Relaxed surfaces of Zr2NbC3 (Pnma)

Miller indices refer to the conventional cell with roughly a = 6.6 Å, b = 4.6 Å, c = 9.8 Å. A slab's termination, or an adsorbate's site, needn't be the most stable one. Unless it was free, the lattice is the bulk crystal's, which may come from another functional.

A (010) slab (24 C, 8 Nb and 16 Zr atoms), relaxed in RPBE:
48
Lattice="6.5751 0 0 0 9.8593 0 0 0 21.98" pbc="T T F"
Zr 5.751 0.844 7.548
C 0.815 2.477 7.498
C 4.102 2.453 7.498
Zr 2.463 4.086 7.548
C 0.781 5.706 7.529
C 4.16 5.707 7.466
C 0.873 9.082 7.466
C 4.069 9.083 7.529
Zr 2.468 7.401 7.559
Zr 5.756 7.387 7.559
Nb 2.48 0.815 7.715
Nb 5.768 4.115 7.715
C 2.49 0.801 9.81
C 5.72 0.794 9.796
C 2.432 4.136 9.796
C 5.777 4.128 9.81
Zr 4.106 5.756 9.842
C 2.461 7.39 9.784
C 5.749 7.399 9.784
Zr 0.819 9.032 9.842
Zr 0.816 2.455 9.862
Zr 4.104 2.475 9.862
Nb 0.832 5.77 9.855
Nb 4.12 9.019 9.855
Nb 2.455 0.84 12.125
Zr 5.757 0.827 12.138
Zr 2.469 4.103 12.138
Nb 5.743 4.089 12.125
Zr 2.471 7.385 12.118
Zr 5.759 7.404 12.118
C 0.826 2.46 12.196
C 4.114 2.469 12.196
C 0.798 5.731 12.17
C 4.143 5.724 12.184
C 0.856 9.065 12.184
C 4.085 9.058 12.17
Nb 0.808 5.745 14.265
Nb 4.095 9.044 14.265
Zr 0.82 2.472 14.421
Zr 4.107 2.458 14.421
Zr 4.112 5.773 14.432
Zr 0.824 9.016 14.432
C 2.507 0.776 14.451
C 5.702 0.777 14.514
C 2.415 4.153 14.514
C 5.794 4.153 14.451
C 2.473 7.407 14.482
C 5.76 7.382 14.482

A (010) slab with CO added as an adsorbate (25 C, 8 Nb, 1 O and 16 Zr atoms), relaxed in RPBE with the first 24 atoms held:
50
Lattice="6.5751 0 0 0 9.8593 0 0 0 21.98" pbc="T T F"
C 0.815 2.477 6.248
C 4.102 2.453 6.248
C 4.16 5.707 6.216
C 0.873 9.082 6.216
Zr 5.751 0.844 6.298
Zr 2.463 4.086 6.298
C 0.781 5.706 6.279
Zr 2.468 7.401 6.309
Zr 5.756 7.387 6.309
C 4.069 9.083 6.279
Nb 2.48 0.815 6.465
Nb 5.768 4.115 6.465
C 5.72 0.794 8.546
C 2.432 4.136 8.546
C 2.461 7.39 8.534
C 5.749 7.399 8.534
C 2.49 0.801 8.56
Zr 0.816 2.455 8.612
Zr 4.104 2.475 8.612
C 5.777 4.128 8.56
Nb 0.832 5.77 8.605
Zr 4.106 5.756 8.592
Zr 0.819 9.032 8.592
Nb 4.12 9.019 8.605
Nb 5.743 4.086 10.836
Nb 2.462 0.841 10.874
Zr 5.756 0.838 10.857
C 0.829 2.459 10.943
C 4.108 2.467 10.941
Zr 2.462 4.097 10.88
C 0.793 5.725 10.916
C 4.129 5.732 10.939
Zr 2.474 7.384 10.851
Zr 5.757 7.405 10.872
C 0.868 9.059 10.945
C 4.091 9.064 10.921
Nb 0.721 5.64 13.006
Nb 4.187 9.14 13.011
C 2.516 0.791 13.201
Zr 0.828 2.456 13.159
Zr 4.095 2.47 13.158
C 5.792 4.159 13.233
Zr 4.152 5.716 13.154
C 5.758 7.38 13.223
Zr 0.786 9.066 13.158
C 5.7 0.753 13.266
C 2.404 4.135 13.251
C 2.466 7.396 13.563
C 2.463 7.383 14.889
O 2.461 7.371 16.082

A (010) slab with CO added as an adsorbate (25 C, 8 Nb, 1 O and 16 Zr atoms), relaxed in RPBE with the first 24 atoms held:
50
Lattice="6.5751 0 0 0 9.8593 0 0 0 21.98" pbc="T T F"
C 0.815 2.477 6.248
C 4.102 2.453 6.248
C 4.16 5.707 6.216
C 0.873 9.082 6.216
Zr 5.751 0.844 6.298
Zr 2.463 4.086 6.298
C 0.781 5.706 6.279
Zr 2.468 7.401 6.309
Zr 5.756 7.387 6.309
C 4.069 9.083 6.279
Nb 2.48 0.815 6.465
Nb 5.768 4.115 6.465
C 5.72 0.794 8.546
C 2.432 4.136 8.546
C 2.461 7.39 8.534
C 5.749 7.399 8.534
C 2.49 0.801 8.56
Zr 0.816 2.455 8.612
Zr 4.104 2.475 8.612
C 5.777 4.128 8.56
Nb 0.832 5.77 8.605
Zr 4.106 5.756 8.592
Zr 0.819 9.032 8.592
Nb 4.12 9.019 8.605
Nb 2.451 0.839 10.841
Zr 5.766 0.828 10.886
C 0.833 2.464 10.937
C 4.118 2.471 10.936
Zr 2.479 4.093 10.871
Nb 5.762 4.093 10.871
C 0.793 5.721 10.913
C 4.153 5.725 10.948
Zr 2.456 7.385 10.889
Zr 5.776 7.398 10.899
C 4.081 9.061 10.905
C 0.85 9.063 10.953
Nb 4.03 9.099 12.991
Nb 0.831 5.628 13.084
C 2.508 0.798 13.243
C 5.71 0.812 13.238
Zr 0.827 2.457 13.166
Zr 4.123 2.459 13.159
C 5.801 4.126 13.202
Zr 4.087 5.755 13.183
C 2.564 7.458 13.192
C 2.412 4.159 13.27
C 5.696 7.443 13.264
Zr 0.855 9.09 13.29
C 6.517 7.16 14.409
O 0.287 8.021 15.301
